Relaxed surfaces of ZnTc2Ti3 (P-3m1)

Miller indices refer to the conventional cell with roughly a = 4.4 Å, c = 5.4 Å. A slab's termination, or an adsorbate's site, needn't be the most stable one. Unless it was free, the lattice is the bulk crystal's, which may come from another functional.

A (11-20) slab (10 Tc, 15 Ti and 5 Zn atoms), relaxed in r2SCAN+rVV10:
30
Lattice="5.3578 0 0 0 7.5624 0 0 0 23.4323" pbc="T T F"
Ti 4.281 1.196 7.35
Ti 1.077 6.367 7.35
Zn 0 3.781 7.378
Tc 1.72 1.323 7.467
Ti 2.679 3.781 7.45
Tc 3.638 6.239 7.467
Zn 0 0 9.55
Ti 0.953 2.5 9.52
Tc 3.618 2.511 9.513
Tc 1.739 5.051 9.513
Ti 4.404 5.063 9.52
Ti 2.679 0 9.554
Tc 1.749 1.265 11.716
Ti 4.403 1.269 11.716
Zn 0 3.781 11.716
Ti 2.679 3.781 11.716
Ti 0.954 6.294 11.716
Tc 3.609 6.297 11.716
Zn 0 0 13.882
Ti 2.679 0 13.878
Ti 0.953 2.5 13.912
Tc 3.618 2.511 13.919
Tc 1.739 5.051 13.919
Ti 4.404 5.063 13.912
Tc 1.72 1.323 15.965
Ti 2.679 3.781 15.982
Tc 3.638 6.239 15.965
Ti 4.281 1.196 16.083
Zn 0 3.781 16.054
Ti 1.077 6.367 16.083

A (10-12) slab (10 Tc, 15 Ti and 5 Zn atoms), relaxed in r2SCAN+rVV10:
30
Lattice="4.3661 0 0 0 9.268 0 0 0 23.5598" pbc="T T F"
Ti 2.183 1.477 7.422
Zn 0 3.108 7.432
Ti 2.183 7.673 7.438
Ti 2.183 4.774 7.495
Tc 0 6.166 7.476
Tc 0 0.021 7.571
Tc 2.183 3.078 9.482
Ti 0 1.553 9.613
Ti 0 4.669 9.576
Tc 2.183 6.229 9.628
Ti 0 7.73 9.564
Zn 2.183 9.259 9.644
Ti 2.183 4.601 11.705
Ti 2.183 1.561 11.78
Tc 0 3.128 11.78
Zn 0 6.195 11.78
Tc 0 9.262 11.779
Ti 2.183 7.788 11.855
Ti 0 1.569 13.947
Zn 2.183 3.13 13.916
Tc 2.183 6.16 13.932
Ti 0 4.66 13.996
Ti 0 7.72 13.984
Tc 2.183 0.044 14.078
Tc 0 3.1 15.989
Zn 0 0.013 16.128
Ti 2.183 1.645 16.138
Ti 2.183 4.716 16.121
Tc 0 6.223 16.084
Ti 2.183 7.616 16.065

A (0001) slab (12 Tc, 18 Ti and 6 Zn atoms), relaxed in r2SCAN+rVV10:
36
Lattice="4.3661 0 0 0 7.5624 0 0 0 30.7733" pbc="T T F"
Zn 0 7.54 7.563
Ti 2.183 1.345 8.417
Ti 0 4.936 8.374
Tc 2.183 6.318 9.074
Tc 0 2.5 9.185
Ti 2.183 3.804 9.986
Ti 0 7.535 10.041
Tc 0 5.041 10.935
Tc 2.183 1.258 10.968
Ti 2.183 6.299 11.738
Ti 0 2.527 11.768
Zn 2.183 3.792 12.686
Zn 0 7.55 12.722
Ti 2.183 1.266 13.67
Ti 0 5.039 13.686
Tc 0 2.519 14.447
Tc 2.183 6.304 14.442
Ti 0 0 15.392
Ti 2.183 3.781 15.381
Tc 2.183 1.262 16.326
Tc 0 5.04 16.332
Ti 0 2.515 17.103
Ti 2.183 6.304 17.088
Zn 2.183 3.793 18.051
Zn 0 7.552 18.087
Ti 2.183 1.254 19.006
Ti 0 5.045 19.036
Tc 0 2.523 19.805
Tc 2.183 6.302 19.838
Ti 2.183 3.809 20.732
Ti 0 7.539 20.788
Tc 2.183 1.281 21.588
Tc 0 5.026 21.699
Ti 0 2.436 22.356
Ti 2.183 6.408 22.4
Zn 2.183 3.804 23.21

A (21-32) slab (18 Tc, 27 Ti and 9 Zn atoms), relaxed in r2SCAN+rVV10:
54
Lattice="6.9115 0 0 -1.3951 10.1495 0 0 0 24.8546" pbc="T T F"
Ti 4.998 4.12 7.408
Ti 0.459 0.782 7.505
Zn 2.871 2.378 7.496
Ti 2.33 7.265 7.499
Tc 4.17 8.908 7.539
Tc -0.055 5.691 7.605
Zn 0.016 8.486 8.494
Ti 2.169 10.12 8.531
Tc 2.859 5.049 8.638
Tc 5.497 1.818 8.659
Ti 0.685 3.461 8.674
Ti 4.83 6.77 8.736
Tc 1.383 1.11 9.783
Ti 3.431 2.896 9.94
Ti 0.698 6.203 9.855
Tc 2.713 7.917 9.917
Ti 4.812 9.571 9.857
Zn 5.525 4.514 9.993
Zn 4.126 0.564 11.124
Ti 6.279 2.235 11.16
Tc 1.341 3.96 11.201
Ti 3.442 5.638 11.213
Tc 5.541 7.324 11.173
Ti 0.604 9.059 11.152
Tc 6.873 0.038 12.433
Ti 2.061 1.697 12.427
Tc 4.159 3.357 12.421
Zn 1.363 6.772 12.427
Ti 3.47 8.44 12.369
Ti 6.168 5.104 12.485
Ti -0.716 7.907 13.642
Ti 4.754 1.16 13.695
Zn -0.004 2.831 13.731
Ti 2.122 4.485 13.702
Tc 4.096 6.22 13.682
Tc 1.385 9.584 13.654
Ti 0.691 0.499 14.915
Tc 0.013 5.627 14.938
Zn 4.113 9.031 14.861
Ti 4.825 3.973 14.997
Ti 2.028 7.342 15
Tc 2.738 2.285 15.072
Ti 4.808 6.775 16.119
Tc 5.536 1.577 16.196
Tc -0.133 8.496 16.216
Ti 2.041 10.083 16.18
Ti 0.557 3.424 16.323
Zn 2.71 5.058 16.361
Ti 3.662 2.613 17.35
Tc 5.467 4.636 17.315
Tc 2.781 7.854 17.25
Zn 1.25 1.016 17.358
Ti 0.396 6.279 17.356
Ti 4.64 9.424 17.447

A (12-32) slab (18 Tc, 27 Ti and 9 Zn atoms), relaxed in r2SCAN+rVV10:
54
Lattice="6.9115 0 0 1.3951 10.1495 0 0 0 25.5816" pbc="T T F"
Ti 3.258 3.542 7.481
Tc 4.074 8.878 7.611
Zn 6.931 0.306 7.717
Ti 0.806 5.096 7.887
Ti 4.772 6.558 8.113
Tc 4.28 1.373 8.273
Tc 1.312 2.743 8.575
Ti 2.099 7.797 8.611
Zn 5.515 3.971 8.917
Ti 6.218 9.06 9.008
Tc 2.815 5.285 9.338
Ti 2.12 0.233 9.363
Tc 6.862 6.569 9.764
Ti 6.141 1.499 9.888
Ti 3.478 2.801 10.266
Zn 4.158 7.929 10.294
Ti 0.722 4.165 10.641
Tc 1.426 9.221 10.677
Tc 4.111 0.356 11.136
Ti 4.779 5.427 11.128
Ti 2.078 6.784 11.535
Zn 1.381 1.684 11.559
Tc 5.554 3.043 11.934
Ti 6.277 8.108 11.9
Tc 2.714 4.319 12.389
Ti 3.408 9.37 12.405
Ti 6.214 0.56 12.791
Zn 6.912 5.635 12.791
Ti 3.503 1.899 13.177
Tc 4.198 6.951 13.193
Tc 1.357 8.226 13.647
Ti 0.635 3.162 13.682
Ti 4.834 4.485 14.047
Zn 5.53 9.586 14.023
Tc 1.405 0.764 14.445
Ti 2.133 5.842 14.454
Tc 5.486 2.049 14.904
Ti 6.19 7.105 14.941
Zn 2.754 3.34 15.288
Ti 3.434 8.469 15.316
Ti 7.682 9.771 15.693
Tc 6.961 4.7 15.818
Ti 3.397 0.886 16.218
Tc 4.096 5.985 16.244
Ti 0.693 2.209 16.573
Zn 1.396 7.298 16.665
Ti 4.813 3.473 16.97
Tc 5.6 8.527 17.006
Tc 2.632 9.896 17.309
Ti 2.139 4.712 17.469
Ti 6.105 6.174 17.695
Zn 5.497 0.814 17.865
Tc 2.838 2.392 17.971
Ti 3.654 7.728 18.101

A (31-40) slab (20 Tc, 30 Ti and 10 Zn atoms), relaxed in r2SCAN+rVV10:
60
Lattice="5.3578 0 0 0 15.7424 0 0 0 24.8376" pbc="T T F"
Ti 4.448 13.334 7.476
Tc 1.586 13.272 7.609
Zn 0.009 4.138 7.822
Ti 2.642 4.22 7.867
Ti 1.063 10.981 8.065
Tc 3.661 10.888 8.179
Ti 4.269 1.724 8.322
Tc 1.806 1.962 8.419
Zn 0.035 8.524 8.77
Ti 2.718 8.518 8.814
Ti 0.957 15.168 9.038
Tc 3.639 15.133 9.11
Ti 4.382 6.05 9.434
Tc 1.775 6.056 9.415
Ti 2.694 12.72 9.83
Zn 0.049 12.752 9.881
Tc 3.617 3.636 10.13
Ti 0.972 3.634 10.169
Tc 1.769 10.285 10.496
Ti 4.424 10.324 10.474
Ti 2.656 1.197 10.831
Zn 5.315 1.222 10.828
Ti 0.978 7.845 11.155
Tc 3.627 7.865 11.17
Tc 1.742 14.539 11.549
Ti 4.4 14.548 11.566
Ti 2.661 5.465 11.899
Zn 5.324 5.462 11.926
Ti 0.983 12.106 12.265
Tc 3.63 12.109 12.274
Tc 1.728 3.028 12.564
Ti 4.374 3.03 12.572
Zn 0.033 9.675 12.911
Ti 2.696 9.672 12.938
Ti 0.958 0.589 13.271
Tc 3.615 0.598 13.288
Tc 1.731 7.272 13.667
Ti 4.38 7.292 13.682
Zn 0.043 13.915 14.009
Ti 2.702 13.94 14.007
Tc 3.589 4.852 14.341
Ti 0.933 4.812 14.364
Tc 1.741 11.501 14.708
Ti 4.386 11.503 14.668
Ti 2.663 2.416 15.008
Zn 5.309 2.385 14.957
Ti 0.976 9.087 15.403
Tc 3.583 9.081 15.423
Tc 1.719 0.004 15.727
Ti 4.4 15.711 15.8
Ti 2.64 6.619 16.024
Zn 5.323 6.613 16.067
Tc 3.551 13.174 16.419
Ti 1.089 13.413 16.515
Tc 1.697 4.249 16.659
Ti 4.295 4.156 16.773
Ti 2.715 10.917 16.97
Zn 5.349 10.999 17.016
Tc 3.772 1.865 17.229
Ti 0.91 1.803 17.362

A (11-23) slab (32 Tc, 48 Ti and 16 Zn atoms), relaxed in r2SCAN+rVV10:
96
Lattice="9.268 0 0 3.0973 13.8088 0 0 0 25.7584" pbc="T T F"
Ti 1.292 0.746 7.485
Ti 11.971 12.183 7.549
Ti 5.936 5.342 7.622
Tc 8.287 0.785 8.084
Zn 3.208 5.347 8.057
Zn 9.356 12.35 8.075
Tc 5.133 7.733 8.169
Tc 1.107 3.233 8.253
Tc 7.206 10.184 8.288
Ti 9.792 5.62 8.69
Ti 6.709 12.508 8.681
Ti 5.799 1.202 8.764
Ti 7.815 3.377 8.77
Ti 2.764 8.067 8.753
Ti 4.695 10.304 8.78
Zn 3.139 1.367 9.374
Tc 5.214 3.717 9.357
Zn 9.295 8.271 9.351
Tc 11.363 10.605 9.369
Tc 4.197 12.9 9.421
Tc 7.324 5.944 9.47
Ti 0.542 1.652 10.118
Ti 4.67 6.212 10.098
Ti 6.714 8.53 10.057
Ti 8.758 10.809 10.15
Ti 10.848 13.091 10.11
Ti 2.613 3.914 10.182
Tc 2.042 6.434 10.702
Tc 8.237 13.354 10.718
Tc 7.254 1.856 10.823
Tc 4.167 8.753 10.839
Zn 6.18 11.05 10.844
Zn 9.266 4.167 10.868
Ti 3.585 11.248 11.449
Ti 4.651 2.082 11.465
Ti 6.672 4.356 11.461
Ti 8.811 6.712 11.524
Ti 10.81 8.992 11.461
Ti 5.75 13.605 11.558
Zn 0.029 0.009 12.194
Tc 2.052 2.294 12.191
Tc 4.158 4.605 12.235
Zn 6.195 6.939 12.214
Tc 8.228 9.197 12.19
Tc 10.339 11.51 12.228
Ti 6.668 0.208 12.801
Ti 3.571 7.114 12.804
Ti 1.554 4.845 12.891
Ti 7.75 11.738 12.868
Ti 8.807 2.565 12.958
Ti 5.732 9.468 12.955
Tc 8.233 5.072 13.531
Zn 3.109 9.643 13.544
Tc 5.146 11.977 13.523
Tc 4.154 0.48 13.568
Zn 6.177 2.765 13.565
Tc 10.343 7.385 13.569
Ti 3.554 2.977 14.201
Ti 9.761 9.871 14.234
Ti 1.556 0.691 14.294
Ti 5.719 5.334 14.309
Ti 7.761 7.59 14.298
Ti 11.9 12.227 14.297
Tc 8.221 0.917 14.935
Zn 3.124 5.532 14.915
Tc 5.137 7.829 14.919
Zn 9.306 12.415 14.891
Tc 1.066 3.229 15.041
Tc 7.262 10.149 15.056
Ti 5.665 1.122 15.641
Ti 7.724 3.491 15.649
Ti 9.814 5.773 15.608
Ti 6.691 12.668 15.576
Ti 2.59 8.053 15.702
Ti 4.634 10.37 15.66
Tc 5.107 3.683 16.338
Tc 11.248 10.639 16.289
Zn 3.068 1.407 16.385
Tc 7.209 5.977 16.389
Zn 9.276 8.311 16.408
Tc 4.089 12.865 16.401
Ti 0.407 1.571 16.994
Ti 4.609 6.278 16.978
Ti 6.54 8.515 17.005
Ti 10.756 13.205 16.989
Ti 2.595 4.074 17.078
Ti 8.779 10.963 17.069
Tc 2.098 6.398 17.47
Tc 8.197 13.35 17.505
Tc 4.171 8.85 17.589
Tc 7.188 1.988 17.674
Zn 9.216 4.232 17.683
Zn 6.096 11.235 17.701
Ti 3.368 11.24 18.137
Ti 6.601 4.399 18.21
Ti 4.915 2.028 18.273

A (21-30) slab (32 Tc, 48 Ti and 16 Zn atoms), relaxed in r2SCAN+rVV10:
96
Lattice="5.3578 0 0 0 23.1035 0 0 0 26.1333" pbc="T T F"
Zn 0.008 22.981 7.481
Ti 2.642 23.059 7.523
Ti 4.27 20.538 7.852
Ti 4.44 9.085 7.955
Tc 1.751 20.727 7.952
Tc 1.584 9.009 8.078
Ti 1.059 6.69 8.323
Ti 1.088 18.223 8.307
Tc 3.657 6.589 8.425
Tc 3.652 18.11 8.436
Zn 0.031 4.18 8.799
Ti 2.717 4.174 8.841
Zn 0.01 15.704 8.796
Ti 2.689 15.696 8.871
Tc 1.776 1.647 9.213
Ti 4.375 1.653 9.219
Ti 4.303 13.14 9.174
Tc 1.798 13.319 9.272
Tc 3.636 10.73 9.745
Ti 0.957 10.763 9.671
Tc 3.623 22.278 9.737
Ti 0.977 22.273 9.774
Ti 2.689 8.261 10.247
Zn 0.005 19.807 10.238
Zn 0.048 8.284 10.301
Ti 2.686 19.796 10.256
Tc 1.765 5.781 10.681
Ti 4.419 5.821 10.666
Tc 1.745 17.339 10.674
Ti 4.41 17.341 10.679
Ti 0.975 3.294 11.112
Tc 3.627 3.31 11.11
Ti 0.963 14.824 11.127
Tc 3.625 14.842 11.126
Ti 2.671 0.841 11.636
Zn 5.329 0.84 11.631
Ti 2.659 12.376 11.602
Zn 5.317 12.377 11.621
Tc 1.739 9.912 12.119
Ti 4.39 9.913 12.138
Tc 1.746 21.448 12.137
Ti 4.41 21.449 12.139
Ti 0.986 7.423 12.625
Tc 3.625 7.426 12.632
Ti 0.958 18.959 12.609
Tc 3.614 18.968 12.628
Zn 0.006 4.965 13.059
Ti 2.686 4.951 13.057
Ti 2.672 16.502 13.076
Zn 5.352 16.488 13.074
Tc 1.744 2.485 13.505
Ti 4.4 2.495 13.524
Tc 1.733 14.028 13.501
Ti 4.372 14.03 13.508
Ti 0.948 0.004 13.994
Tc 3.612 0.006 13.996
Ti 0.968 11.54 13.995
Tc 3.619 11.541 14.015
Zn 0.041 9.076 14.512
Ti 2.698 9.077 14.531
Zn 0.029 20.614 14.503
Ti 2.687 20.613 14.497
Tc 1.733 6.611 15.007
Ti 4.395 6.63 15.006
Tc 1.731 18.143 15.024
Ti 4.383 18.16 15.022
Ti 0.948 4.113 15.454
Tc 3.613 4.115 15.46
Ti 0.939 15.633 15.468
Tc 3.593 15.672 15.452
Zn 5.31 13.169 15.832
Zn 5.353 1.647 15.895
Ti 2.672 1.657 15.877
Ti 2.669 13.192 15.886
Tc 1.721 10.723 16.389
Tc 1.735 22.279 16.396
Ti 4.381 22.283 16.359
Ti 4.401 10.69 16.462
Tc 3.56 8.135 16.861
Ti 0.982 19.8 16.914
Tc 3.582 19.807 16.921
Ti 1.055 8.313 16.96
Zn 5.348 5.749 17.337
Ti 2.669 5.758 17.263
Ti 2.641 17.279 17.292
Zn 5.327 17.273 17.334
Tc 1.706 3.343 17.697
Tc 1.701 14.864 17.708
Ti 4.27 3.23 17.827
Ti 4.299 14.763 17.81
Tc 3.773 12.445 18.055
Tc 3.606 0.726 18.181
Ti 0.918 12.368 18.178
Ti 1.088 0.915 18.282
Ti 2.716 21.498 18.61
Zn 5.349 21.576 18.652

A (10-10) slab (8 Tc, 12 Ti and 4 Zn atoms), relaxed in r2SCAN+rVV10 with the first 8 atoms held:
24
Lattice="4.3661 0 0 0 5.3578 0 0 0 28.5644" pbc="T T F"
Tc 0 1.736 12.392
Ti 0 4.394 12.392
Ti 2.183 0.964 13.652
Tc 2.183 3.621 13.652
Zn 0 0 14.912
Ti 0 2.679 14.912
Tc 2.183 1.736 16.173
Ti 2.183 4.394 16.173
Zn 0 0.05 7.479
Ti 0 2.667 7.487
Tc 2.183 1.777 8.588
Ti 2.183 4.357 8.583
Tc 0 3.617 9.834
Ti 0 0.991 9.879
Ti 2.183 2.668 11.145
Zn 2.183 5.329 11.125
Ti 0 0.98 17.447
Tc 0 3.625 17.435
Zn 2.183 0.01 18.646
Ti 2.183 2.709 18.72
Tc 0 1.742 19.987
Ti 0 4.46 19.968
Tc 2.183 3.695 21.012
Ti 2.183 0.827 21.155

A (11-23) slab (16 Tc, 24 Ti and 8 Zn atoms), relaxed in r2SCAN+rVV10 with the first 17 atoms held:
48
Lattice="7.5624 0 0 3.7812 8.4616 0 0 0 25.7033" pbc="T T F"
Zn 3.781 1.703 10.806
Tc 8.823 7.375 10.844
Ti 6.302 7.864 11.442
Ti 7.562 5.089 11.497
Ti 1.26 2.313 11.552
Tc 6.302 2.802 12.15
Zn 7.562 0.013 12.188
Tc 5.042 5.685 12.226
Ti 10.083 6.174 12.824
Ti 5.042 0.624 12.934
Ti 3.781 3.399 12.879
Tc 2.521 1.113 13.532
Tc 8.823 3.996 13.609
Zn 7.562 6.785 13.57
Ti 6.302 4.485 14.206
Ti 7.562 1.709 14.261
Ti 5.042 7.395 14.317
Ti 7.404 1.51 7.485
Ti 5.092 7.435 7.543
Zn 3.924 5.067 8.061
Tc 10.227 7.878 8.08
Tc 5.062 2.325 8.237
Ti 3.895 0.024 8.743
Ti 2.607 2.78 8.699
Ti 8.836 5.759 8.782
Tc 1.291 0.635 9.405
Zn 7.581 3.435 9.371
Tc 6.314 6.248 9.377
Ti 6.281 1.148 10.1
Ti 3.81 6.777 10.099
Ti 5.057 3.975 10.169
Tc 2.514 4.487 10.724
Zn 3.785 5.089 14.915
Tc 10.08 7.882 14.912
Tc 5.051 2.299 15.037
Ti 2.515 2.834 15.611
Ti 3.775 0.014 15.652
Ti 8.838 5.65 15.707
Tc 6.242 6.152 16.284
Tc 1.289 0.531 16.408
Zn 7.528 3.406 16.357
Ti 6.253 0.981 16.992
Ti 3.743 6.759 16.959
Ti 4.89 4.03 17.102
Tc 2.585 4.541 17.474
Tc 8.763 7.432 17.588
Zn 3.623 1.643 17.704
Ti 6.269 7.656 18.139

A (11-24) slab (18 Tc, 27 Ti and 9 Zn atoms), relaxed in r2SCAN+rVV10:
54
Lattice="7.5624 0 0 0 10.2449 0 0 0 24.5102" pbc="T T F"
Ti 1.295 5.237 7.524
Tc 1.091 10.225 7.594
Zn 0.097 2.841 7.732
Ti 7.488 7.925 7.789
Ti 6.393 0.424 8.095
Tc 6.452 5.559 8.09
Ti 5.066 3.387 8.49
Tc 5.137 8.411 8.55
Zn 3.768 0.953 8.787
Ti 3.882 6.031 8.856
Tc 2.526 3.772 9.146
Ti 2.525 8.858 9.108
Ti 1.25 1.386 9.634
Tc 1.307 6.573 9.629
Ti 0.023 4.223 9.955
Zn 0.058 9.305 10.039
Tc 6.284 1.865 10.278
Ti 6.291 7.011 10.329
Tc 5.04 4.694 10.735
Ti 5.047 9.797 10.747
Ti 3.761 2.323 11.088
Zn 3.74 7.467 11.127
Ti 2.539 5.074 11.429
Tc 2.526 10.221 11.469
Tc 1.256 2.824 11.902
Ti 1.273 7.978 11.972
Ti 0 0.481 12.255
Zn 0 5.604 12.255
Ti 6.289 3.23 12.538
Tc 6.306 8.384 12.608
Tc 5.037 0.987 13.042
Ti 5.024 6.134 13.081
Zn 3.822 3.741 13.383
Ti 3.802 8.885 13.422
Ti 2.516 1.411 13.763
Tc 2.522 6.513 13.776
Ti 1.272 4.197 14.181
Tc 1.278 9.343 14.233
Zn 7.505 1.903 14.471
Ti 7.539 6.985 14.555
Tc 6.256 4.634 14.881
Ti 6.313 9.822 14.876
Ti 5.038 2.349 15.402
Tc 5.036 7.436 15.365
Zn 3.794 0.009 15.723
Ti 3.68 5.176 15.654
Tc 2.425 2.797 15.96
Ti 2.497 7.821 16.021
Ti 1.169 0.539 16.415
Tc 1.11 5.649 16.42
Ti 0.075 3.283 16.721
Zn 7.465 8.367 16.778
Tc 6.472 0.983 16.917
Ti 6.268 5.97 16.986

A (01-12) slab (10 Tc, 15 Ti and 5 Zn atoms), relaxed in r2SCAN+rVV10:
30
Lattice="4.3661 0 0 0 9.268 0 0 0 24.8201" pbc="T T F"
Ti 0 6.571 7.458
Tc 2.183 2.003 7.577
Zn 0 9.23 7.996
Ti 2.183 4.551 8.093
Ti 0 2.542 8.747
Tc 2.183 7.169 8.672
Ti 2.183 0.534 9.501
Tc 0 5.12 9.484
Zn 2.183 3.085 10.246
Ti 0 7.736 10.185
Tc 0 1.04 10.942
Ti 2.183 5.701 10.884
Tc 2.183 8.185 11.712
Ti 0 3.55 11.766
Ti 2.183 1.537 12.41
Zn 0 6.171 12.41
Tc 2.183 4.156 13.108
Ti 0 8.792 13.054
Tc 0 2.033 13.878
Ti 2.183 6.641 13.936
Ti 0 4.606 14.635
Zn 2.183 9.257 14.574
Ti 2.183 2.539 15.319
Tc 0 7.221 15.336
Ti 0 0.531 16.074
Tc 2.183 5.172 16.148
Ti 2.183 7.791 16.727
Zn 0 3.111 16.824
Tc 2.183 1.071 17.243
Ti 0 5.77 17.363
